Relaxed surfaces of Pt3Ni (P-3m1)

Miller indices refer to the conventional cell with roughly a = 5.5 Å, c = 6.6 Å. A slab's termination, or an adsorbate's site, needn't be the most stable one. Unless it was free, the lattice is the bulk crystal's, which may come from another functional.

A (0001) slab (6 Ni and 18 Pt atoms), relaxed in r2SCAN:
24
Lattice="5.4959 0 0 -2.7479 4.7596 0 0 0 25.1107" pbc="T T F"
Pt 1.398 0.807 7.127
Pt 4.098 0.807 7.127
Pt 2.748 3.145 7.127
Pt 0 3.173 7.18
Pt 0 0 9.239
Ni 2.748 0.003 9.247
Ni 1.376 2.378 9.247
Ni 4.12 2.378 9.247
Pt 2.748 1.587 11.334
Pt 0 1.604 11.37
Pt -1.359 3.958 11.37
Pt 1.359 3.958 11.37
Pt 1.389 0.802 13.741
Pt 4.107 0.802 13.741
Pt 2.748 3.156 13.741
Pt 0 3.173 13.777
Pt 0 0 15.872
Ni -1.372 2.381 15.863
Ni 1.372 2.381 15.863
Ni 0 4.757 15.863
Pt 2.748 1.587 17.93
Pt 0 1.614 17.984
Pt -1.35 3.952 17.984
Pt 1.35 3.952 17.984

A (0001) slab with F added as an adsorbate (1 F, 18 Ni and 54 Pt atoms, net moment 0.1 μB), relaxed in r2SCAN with the first 36 atoms held:
73
Lattice="0 9.5191 0 -8.2438 4.7596 0 0 0 25.1107" pbc="T T F"
Pt -1.398 0.807 5.877
Pt -2.748 3.145 5.877
Pt -5.496 3.173 5.93
Pt 0 3.173 5.93
Pt -6.846 5.567 5.877
Pt -4.146 5.567 5.877
Pt -1.35 5.567 5.877
Pt -5.496 7.905 5.877
Pt -2.748 7.933 5.93
Pt 0 7.905 5.877
Pt -6.894 10.326 5.877
Pt -4.098 10.326 5.877
Pt 0 0 7.989
Ni -4.12 2.378 7.997
Ni -1.376 2.378 7.997
Ni -5.496 4.762 7.997
Pt -2.748 4.76 7.989
Ni 0 4.762 7.997
Ni -6.868 7.138 7.997
Ni -4.124 7.138 7.997
Ni -1.372 7.138 7.997
Pt -5.496 9.519 7.989
Ni -2.748 9.522 7.997
Ni -6.872 11.898 7.997
Pt -2.748 1.587 10.084
Pt 0 1.604 10.12
Pt -6.855 3.958 10.12
Pt -4.137 3.958 10.12
Pt -1.359 3.958 10.12
Pt -5.496 6.346 10.084
Pt 0 6.346 10.084
Pt -2.748 6.363 10.12
Pt -6.885 8.717 10.12
Pt -4.107 8.717 10.12
Pt -1.389 8.717 10.12
Pt -5.496 11.123 10.12
Pt -2.75 3.146 12.493
Pt -5.494 3.171 12.532
Pt 0 3.169 12.526
Pt -6.847 5.559 12.486
Pt -4.121 5.551 12.506
Pt -1.358 5.56 12.488
Pt -5.493 7.906 12.493
Pt -2.75 7.931 12.532
Pt 0 7.922 12.491
Pt -6.886 10.32 12.488
Pt -4.122 10.311 12.506
Pt -1.397 10.318 12.486
Pt 0 0.004 14.617
Ni -1.377 2.387 14.606
Pt -2.713 4.734 14.646
Ni -5.489 4.759 14.612
Ni 0 4.763 14.602
Ni -6.867 7.147 14.606
Ni -4.117 7.14 14.612
Ni -1.378 7.144 14.604
Pt -5.531 9.494 14.646
Ni -2.754 9.519 14.612
Ni -6.866 11.904 14.604
Ni -4.127 11.899 14.612
Pt -2.756 1.593 16.678
Pt 0 1.599 16.702
Pt -6.843 3.965 16.736
Pt -4.153 3.967 16.741
Pt -5.488 6.353 16.678
Pt -2.756 6.399 16.73
Pt 0 6.387 16.665
Pt -4.09 8.727 16.741
Pt -1.401 8.724 16.736
Pt -5.488 11.158 16.73
Pt -1.368 3.994 16.756
Pt -6.875 8.754 16.756
F 0 3.633 18.496

A (0001) slab with F added as an adsorbate (1 F, 18 Ni and 54 Pt atoms), relaxed in r2SCAN with the first 36 atoms held:
73
Lattice="0 9.5191 0 -8.2438 4.7596 0 0 0 25.1107" pbc="T T F"
Pt -1.398 0.807 5.877
Pt -2.748 3.145 5.877
Pt -5.496 3.173 5.93
Pt 0 3.173 5.93
Pt -6.846 5.567 5.877
Pt -4.146 5.567 5.877
Pt -1.35 5.567 5.877
Pt -5.496 7.905 5.877
Pt -2.748 7.933 5.93
Pt 0 7.905 5.877
Pt -6.894 10.326 5.877
Pt -4.098 10.326 5.877
Pt 0 0 7.989
Ni -4.12 2.378 7.997
Ni -1.376 2.378 7.997
Ni -5.496 4.762 7.997
Pt -2.748 4.76 7.989
Ni 0 4.762 7.997
Ni -6.868 7.138 7.997
Ni -4.124 7.138 7.997
Ni -1.372 7.138 7.997
Pt -5.496 9.519 7.989
Ni -2.748 9.522 7.997
Ni -6.872 11.898 7.997
Pt -2.748 1.587 10.084
Pt 0 1.604 10.12
Pt -6.855 3.958 10.12
Pt -4.137 3.958 10.12
Pt -1.359 3.958 10.12
Pt -5.496 6.346 10.084
Pt 0 6.346 10.084
Pt -2.748 6.363 10.12
Pt -6.885 8.717 10.12
Pt -4.107 8.717 10.12
Pt -1.389 8.717 10.12
Pt -5.496 11.123 10.12
Pt -1.375 0.794 12.503
Pt -5.495 3.173 12.524
Pt -2.744 3.15 12.487
Pt 0.001 3.173 12.532
Pt -6.851 5.567 12.489
Pt -4.14 5.567 12.487
Pt -1.37 5.555 12.5
Pt -5.496 7.93 12.503
Pt -2.748 7.933 12.532
Pt -0.002 7.911 12.487
Pt -6.89 10.322 12.487
Pt -4.1 10.322 12.489
Ni -1.369 2.378 14.609
Pt -8.215 4.743 14.639
Pt -2.769 4.747 14.632
Ni -5.497 4.761 14.601
Ni -0.003 4.755 14.607
Ni -6.872 7.144 14.609
Ni -4.121 7.144 14.609
Ni -1.379 7.139 14.608
Ni -2.745 9.515 14.609
Pt -5.495 9.551 14.638
Ni -6.873 11.897 14.6
Ni -4.121 11.897 14.601
Pt -0.009 1.621 16.736
Pt -4.121 3.967 16.725
Pt -1.344 3.952 16.736
Pt -0.017 6.336 16.672
Pt -5.497 6.359 16.673
Pt -2.745 6.38 16.736
Pt -6.9 8.701 16.735
Pt -4.097 8.702 16.737
Pt -1.411 8.712 16.735
Pt -5.501 11.1 16.734
Pt -2.738 11.098 16.674
Pt -6.877 13.484 16.735
F -5.583 12.658 18.456

A (0001) slab with F added as an adsorbate (1 F, 18 Ni and 54 Pt atoms, net moment 0.4 μB), relaxed in r2SCAN with the first 36 atoms held:
73
Lattice="0 9.5191 0 -8.2438 4.7596 0 0 0 25.1107" pbc="T T F"
Pt -1.398 0.807 5.877
Pt -2.748 3.145 5.877
Pt -5.496 3.173 5.93
Pt 0 3.173 5.93
Pt -6.846 5.567 5.877
Pt -4.146 5.567 5.877
Pt -1.35 5.567 5.877
Pt -5.496 7.905 5.877
Pt -2.748 7.933 5.93
Pt 0 7.905 5.877
Pt -6.894 10.326 5.877
Pt -4.098 10.326 5.877
Pt 0 0 7.989
Ni -4.12 2.378 7.997
Ni -1.376 2.378 7.997
Ni -5.496 4.762 7.997
Pt -2.748 4.76 7.989
Ni 0 4.762 7.997
Ni -6.868 7.138 7.997
Ni -4.124 7.138 7.997
Ni -1.372 7.138 7.997
Pt -5.496 9.519 7.989
Ni -2.748 9.522 7.997
Ni -6.872 11.898 7.997
Pt -2.748 1.587 10.084
Pt 0 1.604 10.12
Pt -6.855 3.958 10.12
Pt -4.137 3.958 10.12
Pt -1.359 3.958 10.12
Pt -5.496 6.346 10.084
Pt 0 6.346 10.084
Pt -2.748 6.363 10.12
Pt -6.885 8.717 10.12
Pt -4.107 8.717 10.12
Pt -1.389 8.717 10.12
Pt -5.496 11.123 10.12
Pt -2.75 3.161 12.491
Pt -0.003 3.171 12.532
Pt -6.874 5.55 12.502
Pt -4.149 5.56 12.493
Pt -1.359 5.561 12.484
Pt -5.503 7.905 12.493
Pt -2.752 7.93 12.527
Pt -0.003 7.911 12.495
Pt -6.881 10.316 12.491
Pt -4.107 10.321 12.484
Pt -1.394 10.32 12.495
Pt -5.499 12.691 12.532
Ni -4.12 2.381 14.607
Ni -1.374 2.381 14.608
Ni -5.502 4.756 14.613
Pt -2.745 4.763 14.618
Ni -6.876 7.136 14.613
Ni -4.117 7.142 14.608
Ni -1.378 7.155 14.621
Ni -8.242 9.52 14.607
Pt -5.491 9.52 14.618
Ni -2.737 9.508 14.621
Pt -0.055 9.487 14.648
Ni -6.869 11.899 14.608
Pt -2.744 1.608 16.679
Pt -6.822 3.958 16.73
Pt -4.135 3.96 16.739
Pt -1.338 3.957 16.734
Pt -8.227 6.391 16.73
Pt -5.488 6.351 16.678
Pt -2.735 6.367 16.723
Pt -6.882 8.717 16.739
Pt -4.098 8.727 16.723
Pt -8.223 11.098 16.679
Pt -5.486 11.141 16.734
Pt -1.351 8.739 16.803
F -1.873 8.438 18.716
